Relaxed crystal structures

Cd4BeO5 (I41/amd), relaxed in r2SCAN:
{"group": "I4_1/amd", "origin": 2, "cell": {"a": 5.836, "c": 14.4}, "sites": [["Cd", "8c", 0, 0, 0], ["Cd", "8e", 0, 0.25, 0.1809], ["Be", "4b", 0, 0.25, 0.375], ["O", "4a", 0, 0.75, 0.125], ["O", "16h", 0, 0.021, 0.3093]]}

Cd4BeO5 (P-421m), relaxed in r2SCAN:
{"group": "P-42_1m", "cell": {"a": 4.721, "c": 42.824}, "sites": [["Be", "4e", 0.1713, 0.6713, 0.0151], ["O", "4e", 0.3205, 0.8205, 0.0435], ["Cd", "4e", 0.2307, 0.7307, 0.0911], ["O", "4e", 0.2473, 0.7473, 0.1446], ["Cd", "4e", 0.2489, 0.7489, 0.199], ["O", "4e", 0.2497, 0.7497, 0.2535], ["Cd", "4e", 0.2499, 0.7499, 0.3083], ["O", "4e", 0.25, 0.75, 0.363], ["Cd", "4e", 0.25, 0.75, 0.4179], ["O", "4e", 0.25, 0.75, 0.4726], ["O", "4e", 0.3147, 0.8147, 0.9833], ["Be", "4e", 0.166, 0.666, 0.9538], ["O", "4e", 0.2448, 0.7448, 0.9135], ["Cd", "4e", 0.2455, 0.7455, 0.8566], ["O", "4e", 0.249, 0.749, 0.8015], ["Cd", "4e", 0.2497, 0.7497, 0.7465], ["O", "4e", 0.2499, 0.7499, 0.6918], ["Cd", "4e", 0.25, 0.75, 0.6369], ["O", "4e", 0.25, 0.75, 0.5822], ["Cd", "4e", 0.25, 0.75, 0.5274]]}

Cd4BeO5 (Pca21), relaxed in r2SCAN:
{"group": "Pca2_1", "cell": {"a": 4.754, "b": 42.955, "c": 4.645}, "sites": [["Be", "4a", 0.418, 0.0151, 0.4861], ["O", "4a", 0.4078, 0.017, 0.8616], ["Be", "4a", 0.9092, 0.0458, 0.5], ["O", "4a", 0.8974, 0.0428, 0.8511], ["Cd", "4a", 0.0183, 0.0898, 0.9666], ["O", "4a", 1.0007, 0.0862, 0.4528], ["Cd", "4a", -0.0037, 0.1429, 0.4603], ["O", "4a", 0.0018, 0.1437, 0.9594], ["Cd", "4a", 0.0009, 0.1983, 0.9599], ["O", "4a", -0.0007, 0.1979, 0.4598], ["Cd", "4a", -0.0002, 0.253, 0.4599], ["O", "4a", 0.0002, 0.253, 0.9599], ["Cd", "4a", 0.0001, 0.308, 0.9599], ["O", "4a", -0.0001, 0.3079, 0.4599], ["Cd", "4a", 0, 0.3628, 0.46], ["O", "4a", 0, 0.3628, 0.9599], ["Cd", "4a", 0, 0.4177, 0.9599], ["O", "4a", 0, 0.4177, 0.4599], ["Cd", "4a", 0, 0.4726, 0.4599], ["O", "4a", 0, 0.4726, 0.9599]]}

Cd4BeO5 (Cmc21), relaxed in r2SCAN:
{"group": "Cmc2_1", "cell": {"a": 18.315, "b": 5.937, "c": 4.849}, "sites": [["Be", "4a", 0, 0.3513, 0.02], ["Cd", "8b", 0.1912, 0.3144, -0.0186], ["Cd", "8b", 0.4163, 0.3188, -0.0112], ["O", "4a", 0, 0.4163, 0.3457], ["O", "8b", 0.1959, 0.3097, 0.4749], ["O", "8b", 0.4243, 0.3073, 0.4599]]}

Cd4BeO5 (Cmc21), relaxed in r2SCAN:
{"group": "Cmc2_1", "cell": {"a": 3.346, "b": 127.929, "c": 4.707}, "sites": [["Be", "4a", 0, 0.0049, 0.4962], ["O", "4a", 0, 0.0054, 0.8263], ["Be", "4a", 0, 0.0157, -0.0038], ["O", "4a", 0, 0.0152, 0.3257], ["Be", "4a", 0, 0.0254, 0.497], ["O", "4a", 0, 0.0262, 0.8247], ["Be", "4a", 0, 0.0365, 0], ["O", "4a", 0, 0.0351, 0.3179], ["O", "4a", 0, 0.0487, 0.9205], ["Cd", "4a", 0, 0.0503, 0.4547], ["Cd", "4a", 0, 0.5613, 0.946], ["O", "4a", 0, 0.5625, 0.441], ["Cd", "4a", 0, 0.0753, 0.4434], ["O", "4a", 0, 0.0747, 0.9428], ["Cd", "4a", 0, 0.5877, 0.9431], ["O", "4a", 0, 0.5881, 0.443], ["Cd", "4a", 0, 0.101, 0.443], ["O", "4a", 0, 0.1008, 0.943], ["Cd", "4a", 0, 0.6138, 0.943], ["O", "4a", 0, 0.6139, 0.4429], ["Cd", "4a", 0, 0.1269, 0.4429], ["O", "4a", 0, 0.1268, 0.9429], ["Cd", "4a", 0, 0.6398, 0.9428], ["O", "4a", 0, 0.6398, 0.4428], ["Cd", "4a", 0, 0.1528, 0.4428], ["O", "4a", 0, 0.1527, 0.9427], ["Cd", "4a", 0, 0.6657, 0.9427], ["O", "4a", 0, 0.6657, 0.4426], ["Cd", "4a", 0, 0.1787, 0.4426], ["O", "4a", 0, 0.1787, 0.9426], ["Cd", "4a", 0, 0.6917, 0.9426], ["O", "4a", 0, 0.6917, 0.4425], ["Cd", "4a", 0, 0.2046, 0.4425], ["O", "4a", 0, 0.2046, 0.9425], ["Cd", "4a", 0, 0.7176, 0.9425], ["O", "4a", 0, 0.7176, 0.4424], ["Cd", "4a", 0, 0.2306, 0.4425], ["O", "4a", 0, 0.2305, 0.9424], ["Cd", "4a", 0, 0.7435, 0.9425], ["O", "4a", 0, 0.7435, 0.4424]]}

Cd4BeO5 (P21), relaxed in r2SCAN:
{"group": "P2_1", "cell": {"a": 7.297, "b": 4.663, "c": 7.644, "beta": 84.15}, "sites": [["Be", "2a", 0.0322, 0.05, 0.9142], ["O", "2a", 0.0927, 0.3581, 0.9596], ["O", "2a", 0.461, -0.0492, 0.8579], ["O", "2a", 0.0455, -0.0254, 0.712], ["O", "2a", 0.2613, -0.0431, 0.3059], ["O", "2a", 0.3386, 0.465, 0.5788], ["Cd", "2a", 0.4448, 0.4518, 0.863], ["Cd", "2a", 0.263, 0.457, 0.2861], ["Cd", "2a", 0.0398, 0.4863, 0.679], ["Cd", "2a", 0.3483, -0.0344, 0.5799]]}

Cd4BeO5 (P1), relaxed in r2SCAN:
{"group": "P1", "cell": {"a": 5.848, "b": 5.701, "c": 4.671, "alpha": 64.13, "beta": 64.33, "gamma": 77.6}, "sites": [["Be", "1a", 0.18, 0.06, 0.03], ["Cd", "1a", 0.6722, 0.2088, 0.5952], ["Cd", "1a", 0.2301, 0.4363, 0.2278], ["Cd", "1a", 0.8506, 0.6106, 0.8066], ["Cd", "1a", 0.4594, 0.8339, 0.4191], ["O", "1a", 0.0556, -0.0044, 0.4263], ["O", "1a", 0.613, 0.2446, 0.1035], ["O", "1a", 0.2157, 0.3526, 0.7665], ["O", "1a", 0.8247, 0.608, 0.3134], ["O", "1a", 0.3957, 0.8525, 0.9255]]}

Cd4BeO5 (P21/c), relaxed in r2SCAN:
{"group": "P2_1/c", "cell": {"a": 42.701, "b": 4.755, "c": 4.681, "beta": 90.46}, "sites": [["Cd", "4e", 0.0275, 0, 0.252], ["Cd", "4e", 0.0825, 0, 0.756], ["Cd", "4e", 0.1374, 0, 0.26], ["Cd", "4e", 0.1924, 0.0001, 0.764], ["Cd", "4e", 0.2474, 0.5002, 0.7681], ["Cd", "4e", 0.3022, 0.0008, 0.7722], ["Cd", "4e", 0.3577, 0.5036, 0.7768], ["Cd", "4e", 0.411, 0.0178, 0.7873], ["Be", "4e", 0.4548, 0.5892, 0.8226], ["Be", "4e", 0.4842, 0.0845, 0.8211], ["O", "4e", 0.0275, 0, 0.752], ["O", "4e", 0.0825, 0.5, 0.756], ["O", "4e", 0.1375, 0, 0.76], ["O", "4e", 0.1925, 0.5001, 0.764], ["O", "4e", 0.2474, 0.0002, 0.7681], ["O", "4e", 0.3025, 0.5007, 0.7721], ["O", "4e", 0.3569, 0.0017, 0.7757], ["O", "4e", 0.4142, 0.0013, 0.2733], ["O", "4e", 0.4582, 0.6079, 0.1692], ["O", "4e", 0.482, 0.103, 0.1798]]}
